Relaxed surfaces of AuBiS2 (P3121)

Miller indices refer to the conventional cell with roughly a = 4.1 Å, c = 19.2 Å. A slab's termination, or an adsorbate's site, needn't be the most stable one. Unless it was free, the lattice is the bulk crystal's, which may come from another functional.

A (0001) slab (6 Au, 6 Bi and 12 S atoms), relaxed in r2SCAN+rVV10 with the first 18 atoms held:
24
Lattice="-2.1211 3.6739 0 -6.3634 -3.6739 0 0 0 33.2224" pbc="T T F"
Bi -7.714 0 10.357
Bi -3.471 0 10.357
S -5.912 1.217 11.851
S -1.67 1.217 11.851
Au -5.19 -1.642 13.484
Au -3.069 2.032 13.484
S -6.595 -0.837 15.117
S -2.353 -0.837 15.117
Bi -4.628 0.668 16.611
Bi -0.385 0.668 16.611
S -4.462 -2.055 18.105
S -2.34 1.619 18.105
Au -6.588 0 19.738
Au -2.346 0 19.738
S -6.583 -1.619 21.371
S -4.462 2.055 21.371
Bi -4.628 -0.668 22.865
Bi -2.507 3.006 22.865
Au -1.005 0.805 8.312
S -6.04 -0.976 8.642
S -4.189 2.424 8.572
S -4.62 -2.605 24.58
S -2.126 1.166 24.65
Au -4.437 1.273 24.91

A (0001) slab (6 Au, 6 Bi and 12 S atoms), relaxed in r2SCAN+rVV10 with the first 19 atoms held:
24
Lattice="-2.1211 3.6739 0 -6.3634 -3.6739 0 0 0 33.2224" pbc="T T F"
Au -1.005 0.805 7.062
S -4.189 2.424 7.322
S -6.04 -0.976 7.392
Bi -7.714 0 9.107
Bi -3.471 0 9.107
S -5.912 1.217 10.601
S -1.67 1.217 10.601
Au -5.19 -1.642 12.234
Au -3.069 2.032 12.234
S -6.595 -0.837 13.867
S -2.353 -0.837 13.867
Bi -4.628 0.668 15.361
Bi -0.385 0.668 15.361
S -4.462 -2.055 16.855
S -2.34 1.619 16.855
Au -6.588 0 18.488
Au -2.346 0 18.488
S -6.583 -1.619 20.121
S -4.462 2.055 20.121
Bi -4.462 -0.756 21.483
Bi -2.266 3.023 21.759
S -4.654 -2.594 23.319
S -2.12 1.141 23.491
Au -4.448 1.141 23.581

A (0001) slab with O added as an adsorbate (12 Au, 12 Bi, 1 O and 24 S atoms), relaxed in r2SCAN+rVV10 with the first 38 atoms held:
49
Lattice="-8.4845 0 0 -4.2422 -7.3478 0 0 0 33.2224" pbc="T T F"
Au -5.247 -6.543 7.062
Au -7.368 -2.869 7.062
S -8.431 -4.924 7.322
S -2.068 -1.25 7.322
S -3.919 -4.649 7.392
S -6.04 -0.976 7.392
Bi -9.835 -3.674 9.107
Bi -5.593 -3.674 9.107
Bi -7.714 0 9.107
Bi -3.471 0 9.107
S -10.154 -6.131 10.601
S -5.912 -6.131 10.601
S -8.033 -2.457 10.601
S -3.791 -2.457 10.601
Au -7.311 -5.316 12.234
Au -3.069 -5.316 12.234
Au -5.19 -1.642 12.234
Au -0.948 -1.642 12.234
S -8.717 -4.511 13.867
S -4.474 -4.511 13.867
S -6.595 -0.837 13.867
S -2.353 -0.837 13.867
Bi -8.87 -6.68 15.361
Bi -4.628 -6.68 15.361
Bi -6.749 -3.006 15.361
Bi -2.507 -3.006 15.361
S -10.825 -5.729 16.855
S -6.583 -5.729 16.855
S -8.704 -2.055 16.855
S -4.462 -2.055 16.855
Au -8.709 -3.674 18.488
Au -4.467 -3.674 18.488
Au -6.588 0 18.488
Au -2.346 0 18.488
S -8.704 -5.293 20.121
S -4.462 -5.293 20.121
S -6.583 -1.619 20.121
S -2.34 -1.619 20.121
Bi -10.638 -4.207 21.448
Bi -4.642 -0.662 21.587
Bi -8.759 -0.642 21.681
Bi -6.299 -4.298 21.75
O -10.877 -7.196 22.638
S -8.802 -2.633 23.355
S -4.918 -2.48 23.447
S -5.883 -6.148 23.528
S -10.508 -5.912 23.584
Au -8.195 -6.051 23.67
Au -2.627 -2.48 23.667

A (0001) slab with O added as an adsorbate (12 Au, 12 Bi, 1 O and 24 S atoms), relaxed in r2SCAN+rVV10 with the first 38 atoms held:
49
Lattice="-8.4845 0 0 -4.2422 -7.3478 0 0 0 33.2224" pbc="T T F"
Au -5.247 -6.543 7.062
Au -7.368 -2.869 7.062
S -8.431 -4.924 7.322
S -2.068 -1.25 7.322
S -3.919 -4.649 7.392
S -6.04 -0.976 7.392
Bi -9.835 -3.674 9.107
Bi -5.593 -3.674 9.107
Bi -7.714 0 9.107
Bi -3.471 0 9.107
S -10.154 -6.131 10.601
S -5.912 -6.131 10.601
S -8.033 -2.457 10.601
S -3.791 -2.457 10.601
Au -7.311 -5.316 12.234
Au -3.069 -5.316 12.234
Au -5.19 -1.642 12.234
Au -0.948 -1.642 12.234
S -8.717 -4.511 13.867
S -4.474 -4.511 13.867
S -6.595 -0.837 13.867
S -2.353 -0.837 13.867
Bi -8.87 -6.68 15.361
Bi -4.628 -6.68 15.361
Bi -6.749 -3.006 15.361
Bi -2.507 -3.006 15.361
S -10.825 -5.729 16.855
S -6.583 -5.729 16.855
S -8.704 -2.055 16.855
S -4.462 -2.055 16.855
Au -8.709 -3.674 18.488
Au -4.467 -3.674 18.488
Au -6.588 0 18.488
Au -2.346 0 18.488
S -8.704 -5.293 20.121
S -4.462 -5.293 20.121
S -6.583 -1.619 20.121
S -2.34 -1.619 20.121
Bi -4.353 -0.666 21.426
Bi -6.764 -4.443 21.689
Bi -2.603 -4.262 21.65
Bi -8.447 -0.642 21.774
S -4.502 -2.802 23.064
S -6.838 -6.396 23.391
S -11.456 -6.124 23.482
S -7.867 -2.495 23.504
Au -9.162 -6.236 23.629
Au -1.579 -2.572 23.937
O -3.586 -2.548 24.352

A (0001) slab with O added as an adsorbate (12 Au, 12 Bi, 1 O and 24 S atoms), relaxed in r2SCAN+rVV10 with the first 38 atoms held:
49
Lattice="-8.4845 0 0 -4.2422 -7.3478 0 0 0 33.2224" pbc="T T F"
Au -5.247 -6.543 7.062
Au -7.368 -2.869 7.062
S -8.431 -4.924 7.322
S -2.068 -1.25 7.322
S -3.919 -4.649 7.392
S -6.04 -0.976 7.392
Bi -9.835 -3.674 9.107
Bi -5.593 -3.674 9.107
Bi -7.714 0 9.107
Bi -3.471 0 9.107
S -10.154 -6.131 10.601
S -5.912 -6.131 10.601
S -8.033 -2.457 10.601
S -3.791 -2.457 10.601
Au -7.311 -5.316 12.234
Au -3.069 -5.316 12.234
Au -5.19 -1.642 12.234
Au -0.948 -1.642 12.234
S -8.717 -4.511 13.867
S -4.474 -4.511 13.867
S -6.595 -0.837 13.867
S -2.353 -0.837 13.867
Bi -8.87 -6.68 15.361
Bi -4.628 -6.68 15.361
Bi -6.749 -3.006 15.361
Bi -2.507 -3.006 15.361
S -10.825 -5.729 16.855
S -6.583 -5.729 16.855
S -8.704 -2.055 16.855
S -4.462 -2.055 16.855
Au -8.709 -3.674 18.488
Au -4.467 -3.674 18.488
Au -6.588 0 18.488
Au -2.346 0 18.488
S -8.704 -5.293 20.121
S -4.462 -5.293 20.121
S -6.583 -1.619 20.121
S -2.34 -1.619 20.121
Bi -10.878 -4.411 21.475
Bi -4.371 -0.881 21.547
Bi -8.51 -0.613 21.749
Bi -6.769 -4.358 21.798
S -11.307 -6.162 23.362
S -6.665 -6.282 23.462
S -8.281 -2.535 23.459
Au -8.999 -6.268 23.6
Au -2.145 -2.527 23.635
S -4.475 -2.577 23.708
O -5.077 -1.547 24.638

A (0001) slab (12 Au, 12 Bi and 24 S atoms), relaxed in r2SCAN+rVV10 with the first 38 atoms held:
48
Lattice="-8.4845 0 0 -4.2422 -7.3478 0 0 0 33.2224" pbc="T T F"
Au -5.247 -6.543 7.062
Au -7.368 -2.869 7.062
S -8.431 -4.924 7.322
S -2.068 -1.25 7.322
S -3.919 -4.649 7.392
S -6.04 -0.976 7.392
Bi -9.835 -3.674 9.107
Bi -5.593 -3.674 9.107
Bi -7.714 0 9.107
Bi -3.471 0 9.107
S -10.154 -6.131 10.601
S -5.912 -6.131 10.601
S -8.033 -2.457 10.601
S -3.791 -2.457 10.601
Au -7.311 -5.316 12.234
Au -3.069 -5.316 12.234
Au -5.19 -1.642 12.234
Au -0.948 -1.642 12.234
S -8.717 -4.511 13.867
S -4.474 -4.511 13.867
S -6.595 -0.837 13.867
S -2.353 -0.837 13.867
Bi -8.87 -6.68 15.361
Bi -4.628 -6.68 15.361
Bi -6.749 -3.006 15.361
Bi -2.507 -3.006 15.361
S -10.825 -5.729 16.855
S -6.583 -5.729 16.855
S -8.704 -2.055 16.855
S -4.462 -2.055 16.855
Au -8.709 -3.674 18.488
Au -4.467 -3.674 18.488
Au -6.588 0 18.488
Au -2.346 0 18.488
S -8.704 -5.293 20.121
S -4.462 -5.293 20.121
S -6.583 -1.619 20.121
S -2.34 -1.619 20.121
Bi -10.71 -4.431 21.517
Bi -4.638 -0.662 21.558
Bi -8.862 -0.698 21.696
Bi -6.348 -4.293 21.754
S -10.613 -6.35 23.275
S -8.844 -2.608 23.411
S -4.987 -2.482 23.43
S -5.99 -6.147 23.529
Au -8.293 -6.123 23.636
Au -2.687 -2.518 23.608

A (0001) slab with S added as an adsorbate (12 Au, 12 Bi and 25 S atoms), relaxed in r2SCAN+rVV10 with the first 38 atoms held:
49
Lattice="-8.4845 0 0 -4.2422 -7.3478 0 0 0 33.2224" pbc="T T F"
Au -5.247 -6.543 7.062
Au -7.368 -2.869 7.062
S -8.431 -4.924 7.322
S -2.068 -1.25 7.322
S -3.919 -4.649 7.392
S -6.04 -0.976 7.392
Bi -9.835 -3.674 9.107
Bi -5.593 -3.674 9.107
Bi -7.714 0 9.107
Bi -3.471 0 9.107
S -10.154 -6.131 10.601
S -5.912 -6.131 10.601
S -8.033 -2.457 10.601
S -3.791 -2.457 10.601
Au -7.311 -5.316 12.234
Au -3.069 -5.316 12.234
Au -5.19 -1.642 12.234
Au -0.948 -1.642 12.234
S -8.717 -4.511 13.867
S -4.474 -4.511 13.867
S -6.595 -0.837 13.867
S -2.353 -0.837 13.867
Bi -8.87 -6.68 15.361
Bi -4.628 -6.68 15.361
Bi -6.749 -3.006 15.361
Bi -2.507 -3.006 15.361
S -10.825 -5.729 16.855
S -6.583 -5.729 16.855
S -8.704 -2.055 16.855
S -4.462 -2.055 16.855
Au -8.709 -3.674 18.488
Au -4.467 -3.674 18.488
Au -6.588 0 18.488
Au -2.346 0 18.488
S -8.704 -5.293 20.121
S -4.462 -5.293 20.121
S -6.583 -1.619 20.121
S -2.34 -1.619 20.121
Bi -4.351 -0.621 21.385
Bi -6.736 -4.427 21.688
Bi -2.554 -4.287 21.659
Bi -8.442 -0.645 21.785
S -4.568 -2.817 22.942
S -6.786 -6.373 23.392
S -11.41 -6.156 23.468
S -7.855 -2.523 23.462
Au -9.11 -6.248 23.636
Au -1.545 -2.616 24.12
S -3.721 -2.549 24.802

A (0001) slab with S added as an adsorbate (12 Au, 12 Bi and 25 S atoms), relaxed in r2SCAN+rVV10 with the first 38 atoms held:
49
Lattice="-8.4845 0 0 -4.2422 -7.3478 0 0 0 33.2224" pbc="T T F"
Au -5.247 -6.543 7.062
Au -7.368 -2.869 7.062
S -8.431 -4.924 7.322
S -2.068 -1.25 7.322
S -3.919 -4.649 7.392
S -6.04 -0.976 7.392
Bi -9.835 -3.674 9.107
Bi -5.593 -3.674 9.107
Bi -7.714 0 9.107
Bi -3.471 0 9.107
S -10.154 -6.131 10.601
S -5.912 -6.131 10.601
S -8.033 -2.457 10.601
S -3.791 -2.457 10.601
Au -7.311 -5.316 12.234
Au -3.069 -5.316 12.234
Au -5.19 -1.642 12.234
Au -0.948 -1.642 12.234
S -8.717 -4.511 13.867
S -4.474 -4.511 13.867
S -6.595 -0.837 13.867
S -2.353 -0.837 13.867
Bi -8.87 -6.68 15.361
Bi -4.628 -6.68 15.361
Bi -6.749 -3.006 15.361
Bi -2.507 -3.006 15.361
S -10.825 -5.729 16.855
S -6.583 -5.729 16.855
S -8.704 -2.055 16.855
S -4.462 -2.055 16.855
Au -8.709 -3.674 18.488
Au -4.467 -3.674 18.488
Au -6.588 0 18.488
Au -2.346 0 18.488
S -8.704 -5.293 20.121
S -4.462 -5.293 20.121
S -6.583 -1.619 20.121
S -2.34 -1.619 20.121
Bi -0.374 -0.594 21.545
Bi -10.645 -4.356 21.635
Bi -4.686 -0.666 21.609
Bi -6.357 -4.383 21.734
S -8.602 -2.829 22.976
S -10.529 -6.352 23.311
S -5.244 -2.497 23.393
S -5.908 -6.224 23.551
Au -8.204 -6.193 23.706
Au -3.112 -2.702 24.137
S -9.434 -2.722 24.859

A (0001) slab with S added as an adsorbate (12 Au, 12 Bi and 25 S atoms), relaxed in r2SCAN+rVV10 with the first 38 atoms held:
49
Lattice="-8.4845 0 0 -4.2422 -7.3478 0 0 0 33.2224" pbc="T T F"
Au -5.247 -6.543 7.062
Au -7.368 -2.869 7.062
S -8.431 -4.924 7.322
S -2.068 -1.25 7.322
S -3.919 -4.649 7.392
S -6.04 -0.976 7.392
Bi -9.835 -3.674 9.107
Bi -5.593 -3.674 9.107
Bi -7.714 0 9.107
Bi -3.471 0 9.107
S -10.154 -6.131 10.601
S -5.912 -6.131 10.601
S -8.033 -2.457 10.601
S -3.791 -2.457 10.601
Au -7.311 -5.316 12.234
Au -3.069 -5.316 12.234
Au -5.19 -1.642 12.234
Au -0.948 -1.642 12.234
S -8.717 -4.511 13.867
S -4.474 -4.511 13.867
S -6.595 -0.837 13.867
S -2.353 -0.837 13.867
Bi -8.87 -6.68 15.361
Bi -4.628 -6.68 15.361
Bi -6.749 -3.006 15.361
Bi -2.507 -3.006 15.361
S -10.825 -5.729 16.855
S -6.583 -5.729 16.855
S -8.704 -2.055 16.855
S -4.462 -2.055 16.855
Au -8.709 -3.674 18.488
Au -4.467 -3.674 18.488
Au -6.588 0 18.488
Au -2.346 0 18.488
S -8.704 -5.293 20.121
S -4.462 -5.293 20.121
S -6.583 -1.619 20.121
S -2.34 -1.619 20.121
Bi -10.813 -4.378 21.574
Bi -8.667 -0.795 21.55
Bi -6.69 -4.285 21.735
Bi -4.466 -0.624 21.656
S -8.651 -2.844 23.032
S -10.743 -6.57 23.072
S -6.921 -6.396 23.316
S -4.976 -2.529 23.369
Au -8.896 -5.677 24.409
Au -3.287 -3.531 24.503
S -10.422 -4.764 25.816

A (0001) slab (12 Au, 12 Bi and 24 S atoms), relaxed in HSE06+D4 with the first 38 atoms held:
48
Lattice="-8.4845 0 0 -4.2422 -7.3478 0 0 0 33.2224" pbc="T T F"
Au -5.247 -6.543 7.062
Au -7.368 -2.869 7.062
S -8.431 -4.924 7.322
S -2.068 -1.25 7.322
S -3.919 -4.649 7.392
S -6.04 -0.976 7.392
Bi -9.835 -3.674 9.107
Bi -5.593 -3.674 9.107
Bi -7.714 0 9.107
Bi -3.471 0 9.107
S -10.154 -6.131 10.601
S -5.912 -6.131 10.601
S -8.033 -2.457 10.601
S -3.791 -2.457 10.601
Au -7.311 -5.316 12.234
Au -3.069 -5.316 12.234
Au -5.19 -1.642 12.234
Au -0.948 -1.642 12.234
S -8.717 -4.511 13.867
S -4.474 -4.511 13.867
S -6.595 -0.837 13.867
S -2.353 -0.837 13.867
Bi -8.87 -6.68 15.361
Bi -4.628 -6.68 15.361
Bi -6.749 -3.006 15.361
Bi -2.507 -3.006 15.361
S -10.825 -5.729 16.855
S -6.583 -5.729 16.855
S -8.704 -2.055 16.855
S -4.462 -2.055 16.855
Au -8.709 -3.674 18.488
Au -4.467 -3.674 18.488
Au -6.588 0 18.488
Au -2.346 0 18.488
S -8.704 -5.293 20.121
S -4.462 -5.293 20.121
S -6.583 -1.619 20.121
S -2.34 -1.619 20.121
Bi -10.824 -4.448 21.454
Bi -4.46 -0.774 21.454
Bi -6.503 -4.341 21.707
Bi -8.624 -0.667 21.707
S -10.973 -6.301 23.239
S -4.61 -2.627 23.239
S -6.336 -6.203 23.42
S -8.458 -2.529 23.42
Au -8.656 -6.198 23.559
Au -2.293 -2.524 23.559

A (0001) slab with O added as an adsorbate (12 Au, 12 Bi, 1 O and 24 S atoms), relaxed in HSE06+D4 with the first 38 atoms held:
49
Lattice="-8.4845 0 0 -4.2422 -7.3478 0 0 0 33.2224" pbc="T T F"
Au -5.247 -6.543 7.062
Au -7.368 -2.869 7.062
S -8.431 -4.924 7.322
S -2.068 -1.25 7.322
S -3.919 -4.649 7.392
S -6.04 -0.976 7.392
Bi -9.835 -3.674 9.107
Bi -5.593 -3.674 9.107
Bi -7.714 0 9.107
Bi -3.471 0 9.107
S -10.154 -6.131 10.601
S -5.912 -6.131 10.601
S -8.033 -2.457 10.601
S -3.791 -2.457 10.601
Au -7.311 -5.316 12.234
Au -3.069 -5.316 12.234
Au -5.19 -1.642 12.234
Au -0.948 -1.642 12.234
S -8.717 -4.511 13.867
S -4.474 -4.511 13.867
S -6.595 -0.837 13.867
S -2.353 -0.837 13.867
Bi -8.87 -6.68 15.361
Bi -4.628 -6.68 15.361
Bi -6.749 -3.006 15.361
Bi -2.507 -3.006 15.361
S -10.825 -5.729 16.855
S -6.583 -5.729 16.855
S -8.704 -2.055 16.855
S -4.462 -2.055 16.855
Au -8.709 -3.674 18.488
Au -4.467 -3.674 18.488
Au -6.588 0 18.488
Au -2.346 0 18.488
S -8.704 -5.293 20.121
S -4.462 -5.293 20.121
S -6.583 -1.619 20.121
S -2.34 -1.619 20.121
Bi -10.579 -4.192 21.452
Bi -4.681 -0.671 21.565
Bi -8.785 -0.633 21.616
Bi -6.275 -4.312 21.697
O -10.866 -7.177 22.601
S -8.877 -2.657 23.245
S -4.966 -2.493 23.39
S -5.859 -6.151 23.461
S -10.474 -5.912 23.54
Au -8.162 -6.064 23.649
Au -2.685 -2.445 23.667

A (0001) slab with S added as an adsorbate (12 Au, 12 Bi and 25 S atoms), relaxed in HSE06+D4 with the first 38 atoms held:
49
Lattice="-8.4845 0 0 -4.2422 -7.3478 0 0 0 33.2224" pbc="T T F"
Au -5.247 -6.543 7.062
Au -7.368 -2.869 7.062
S -8.431 -4.924 7.322
S -2.068 -1.25 7.322
S -3.919 -4.649 7.392
S -6.04 -0.976 7.392
Bi -9.835 -3.674 9.107
Bi -5.593 -3.674 9.107
Bi -7.714 0 9.107
Bi -3.471 0 9.107
S -10.154 -6.131 10.601
S -5.912 -6.131 10.601
S -8.033 -2.457 10.601
S -3.791 -2.457 10.601
Au -7.311 -5.316 12.234
Au -3.069 -5.316 12.234
Au -5.19 -1.642 12.234
Au -0.948 -1.642 12.234
S -8.717 -4.511 13.867
S -4.474 -4.511 13.867
S -6.595 -0.837 13.867
S -2.353 -0.837 13.867
Bi -8.87 -6.68 15.361
Bi -4.628 -6.68 15.361
Bi -6.749 -3.006 15.361
Bi -2.507 -3.006 15.361
S -10.825 -5.729 16.855
S -6.583 -5.729 16.855
S -8.704 -2.055 16.855
S -4.462 -2.055 16.855
Au -8.709 -3.674 18.488
Au -4.467 -3.674 18.488
Au -6.588 0 18.488
Au -2.346 0 18.488
S -8.704 -5.293 20.121
S -4.462 -5.293 20.121
S -6.583 -1.619 20.121
S -2.34 -1.619 20.121
Bi -4.326 -0.623 21.36
Bi -6.753 -4.428 21.649
Bi -2.577 -4.293 21.614
Bi -8.422 -0.65 21.738
S -4.553 -2.816 22.883
S -6.828 -6.396 23.308
S -11.434 -6.155 23.4
S -7.853 -2.517 23.399
Au -9.141 -6.243 23.62
Au -1.534 -2.606 24.083
S -3.718 -2.556 24.741
